Relaxed structures: Fm-3m NaI(110) on R-3m KNdTe2(10-14)

3 cells of NaI(110) on 2 of KNdTe2(10-14), with [1-10] along [1-210]; the film is strained by +1.8% and +1.3% in the plane and −1.1% along its normal. The learned potential PET-MAD placed the film on the substrate, for up to three pairs of terminations. DFT then relaxed up to 6 Å on each side of the interface, with the rest of the substrate held and the rest of the film rigid, and the same atoms of each slab alone.

The interface (24 I, 14 K, 24 Na, 14 Nd and 28 Te atoms), relaxed in r2SCAN+rVV10:
104
Lattice="4.5956 0 0 0 19.3924 0 0 0 53.76" pbc="T T F"
Te 2.303 8.787 7.247
Te 2.303 18.484 7.247
K 0.006 6.153 7.415
K 0.006 15.849 7.415
Te 2.299 3.461 7.573
Te 2.299 13.158 7.573
Nd 0.003 1.187 7.657
Nd 0.003 10.884 7.657
Te 4.595 1.319 10.788
Nd 2.298 3.588 10.809
K 2.298 8.402 10.799
Te 4.595 11.015 10.788
Nd 2.298 13.284 10.809
K 2.298 18.098 10.799
Te 4.591 5.808 10.941
Te 4.591 15.504 10.941
Te 2.298 3.623 14.065
Te 2.298 13.319 14.065
K 0 0.984 14.206
Nd 0 5.832 14.206
K 0 10.68 14.206
Nd 0 15.528 14.206
Te 2.298 8.041 14.346
Te 2.298 17.737 14.346
Te 0 5.801 17.396
Te 0 15.497 17.396
K 2.298 3.162 17.537
Nd 2.298 8.01 17.537
K 2.298 12.858 17.537
Nd 2.298 17.706 17.537
Te 0 0.523 17.677
Te 0 10.219 17.677
Te 2.298 7.979 20.727
Te 2.298 17.675 20.727
Nd 0 0.492 20.868
K 0 5.34 20.868
Nd 0 10.188 20.868
K 0 15.036 20.868
Te 2.298 2.701 21.009
Te 2.298 12.397 21.009
Te 4.585 10.228 24.027
Te 4.585 0.546 24.101
Nd 2.286 2.746 24.222
K 2.288 7.634 24.248
Nd 2.286 12.443 24.176
Te 4.583 4.975 24.346
Te 4.582 14.663 24.349
K 2.286 17.275 24.373
Te 2.273 12.37 27.282
Te 2.274 2.871 27.432
K 4.595 9.916 27.435
Nd 4.574 5.129 27.491
Nd 4.57 14.522 27.519
K 4.573 0.027 27.608
Te 2.279 7.298 27.84
Te 2.265 16.661 28.082
Na 2.176 2.575 30.533
Na 3.973 8.016 30.561
I 4.47 13.4 30.601
I 4.464 4.994 30.758
Na 4.358 16.582 30.755
I 4.434 0.331 30.994
I 1.751 9.098 32.472
Na 2.135 13.026 32.722
Na 1.976 5.972 33.148
I 2.085 16.194 33.051
Na 2.097 19.297 33.248
I 2.092 2.966 33.52
I 4.368 12.662 35.108
Na 4.382 9.481 35.2
I 4.301 6.328 35.312
Na 4.37 15.966 35.296
I 4.374 19.141 35.449
Na 4.376 2.98 35.49
I 2.063 3.016 37.583
Na 2.063 6.248 37.583
I 2.063 9.48 37.583
Na 2.063 12.712 37.583
I 2.063 15.944 37.583
Na 2.063 19.176 37.583
Na 4.36 3.016 39.815
I 4.36 6.248 39.815
Na 4.36 9.48 39.815
I 4.36 12.712 39.815
Na 4.36 15.944 39.815
I 4.36 19.176 39.815
I 2.063 3.016 42.047
Na 2.063 6.248 42.047
I 2.063 9.48 42.047
Na 2.063 12.712 42.047
I 2.063 15.944 42.047
Na 2.063 19.176 42.047
I 4.36 6.249 44.248
I 4.36 12.713 44.248
I 4.36 19.177 44.248
Na 4.364 3.018 44.376
Na 4.364 9.482 44.376
Na 4.364 15.947 44.376
Na 2.061 6.253 46.268
Na 2.061 12.717 46.268
Na 2.061 19.181 46.268
I 2.063 3.017 46.523
I 2.063 9.481 46.523
I 2.063 15.945 46.523

The strained slab of Fm-3m NaI(110) alone (24 I and 24 Na atoms), relaxed in r2SCAN+rVV10:
48
Lattice="4.5956 0 0 0 19.3924 0 0 0 28.8" pbc="T T F"
I 4.353 6.276 6.582
I 4.353 12.74 6.582
I 4.353 19.204 6.582
Na 4.352 3.045 6.856
Na 4.352 9.509 6.856
Na 4.352 15.973 6.856
Na 2.056 6.275 8.723
Na 2.056 12.739 8.723
Na 2.056 19.203 8.723
I 2.055 3.044 8.877
I 2.055 9.508 8.877
I 2.055 15.972 8.877
I 4.354 6.275 11.05
I 4.354 12.739 11.05
I 4.354 19.203 11.05
Na 4.353 3.042 11.097
Na 4.353 9.506 11.097
Na 4.353 15.97 11.097
I 2.057 3.043 13.277
Na 2.057 6.275 13.277
I 2.057 9.507 13.277
Na 2.057 12.739 13.277
I 2.057 15.971 13.277
Na 2.057 19.203 13.277
Na 4.354 3.043 15.509
I 4.354 6.275 15.509
Na 4.354 9.507 15.509
I 4.354 12.739 15.509
Na 4.354 15.971 15.509
I 4.354 19.203 15.509
I 2.057 3.043 17.741
Na 2.057 6.275 17.741
I 2.057 9.507 17.741
Na 2.057 12.739 17.741
I 2.057 15.971 17.741
Na 2.057 19.203 17.741
I 4.354 6.276 19.942
I 4.354 12.74 19.942
I 4.354 19.204 19.942
Na 4.359 3.045 20.07
Na 4.359 9.509 20.07
Na 4.359 15.974 20.07
Na 2.055 6.28 21.962
Na 2.055 12.744 21.962
Na 2.055 19.209 21.962
I 2.058 3.044 22.218
I 2.058 9.508 22.218
I 2.058 15.972 22.218
